Relaxed structures: Fm-3m Ir2P(100) on Fm-3m CaS(100)

1 cell of Ir2P(100) on 1 of CaS(100), with [01-1] along [011]; the film is strained by +2.8% and +2.8% in the plane and −0.7% along its normal. The learned potential PET-MAD placed the film on the substrate, for up to three pairs of terminations. DFT then relaxed up to 6 Å on each side of the interface, with the rest of the substrate held and the rest of the film rigid, and the same atoms of each slab alone.

The interface (7 Ca, 10 Ir, 5 P and 7 S atoms), relaxed in r2SCAN+rVV10:
29
Lattice="4.0193 0 0 0 4.0193 0 0 0 44.8" pbc="T T F"
S 2.013 2.008 6.679
Ca 0.003 4.017 6.76
Ca 2.012 2.009 9.519
S 0.001 4.019 9.554
Ca 0 0 12.377
S 2.01 2.01 12.377
S 0 0 15.218
Ca 2.01 2.01 15.218
Ca 0 0 18.061
S 2.01 2.01 18.061
S 0.02 0.021 20.875
Ca 2.028 2.029 20.901
Ca 0.002 0.005 23.684
S 2.063 2.066 23.814
Ir 3.096 1.287 26.075
Ir 1.283 3.106 26.075
P 0.929 0.939 27.42
Ir 2.915 0.901 28.728
Ir 0.891 2.925 28.728
P 2.879 2.892 30.125
Ir 2.862 0.867 31.458
Ir 0.853 2.876 31.458
P 0.853 0.867 32.831
Ir 2.864 0.866 34.193
Ir 0.855 2.875 34.193
P 2.863 2.876 35.541
Ir 2.863 0.865 36.936
Ir 0.853 2.875 36.937
P 0.851 0.865 38.117

The strained slab of Fm-3m Ir2P(100) alone (10 Ir and 5 P atoms), relaxed in r2SCAN+rVV10:
15
Lattice="4.0193 0 0 0 4.0193 0 0 0 25.6" pbc="T T F"
Ir 2.968 0.951 6.788
Ir 1.034 2.961 6.785
P 0.95 0.951 8.032
Ir 2.956 0.95 9.437
Ir 0.942 2.96 9.435
P 2.946 2.959 10.818
Ir 2.943 0.949 12.152
Ir 0.933 2.958 12.152
P 0.933 0.949 13.525
Ir 2.944 0.947 14.887
Ir 0.935 2.957 14.887
P 2.943 2.958 16.235
Ir 2.943 0.947 17.63
Ir 0.934 2.957 17.631
P 0.932 0.947 18.811

The interface (7 Ca, 10 Ir, 5 P and 7 S atoms), relaxed in r2SCAN+rVV10:
29
Lattice="4.0193 0 0 0 4.0193 0 0 0 44.8" pbc="T T F"
S 2.013 2.008 6.868
Ca 0.003 4.017 6.95
Ca 2.012 2.009 9.708
S 0.001 4.019 9.743
Ca 0 0 12.566
S 2.01 2.01 12.566
S 0 0 15.408
Ca 2.01 2.01 15.408
Ca 0 0 18.25
S 2.01 2.01 18.25
Ca 2.006 2.012 21.016
S 4.015 0.003 21.131
S 1.998 2.018 23.785
Ca 4.007 0.009 24.387
P 1.996 2.019 25.959
Ir 1.997 0.009 27.033
Ir 4.006 2.019 27.033
P 3.997 0.013 28.579
Ir 1.986 0.013 29.834
Ir 3.996 2.023 29.834
P 1.986 2.023 31.216
Ir 1.986 0.014 32.589
Ir 3.996 2.023 32.589
P 3.996 0.014 33.951
Ir 1.988 0.014 35.306
Ir 4 2.023 35.306
P 2 2.025 36.742
Ir 2.02 0.012 37.95
Ir 4.017 2.024 37.949

The strained slab of Fm-3m Ir2P(100) alone (10 Ir and 5 P atoms), relaxed in r2SCAN+rVV10:
15
Lattice="4.0193 0 0 0 4.0193 0 0 0 25.6" pbc="T T F"
P 1.977 2.025 6.825
Ir 1.977 0.015 7.954
Ir 3.987 2.025 7.954
P 3.987 0.017 9.407
Ir 1.977 0.018 10.715
Ir 3.987 2.028 10.715
P 1.977 2.029 12.08
Ir 1.977 0.019 13.453
Ir 3.986 2.029 13.453
P 3.987 0.02 14.816
Ir 1.979 0.02 16.17
Ir 3.991 2.029 16.17
P 1.991 2.031 17.606
Ir 2.01 0.018 18.814
Ir 4.008 2.03 18.813
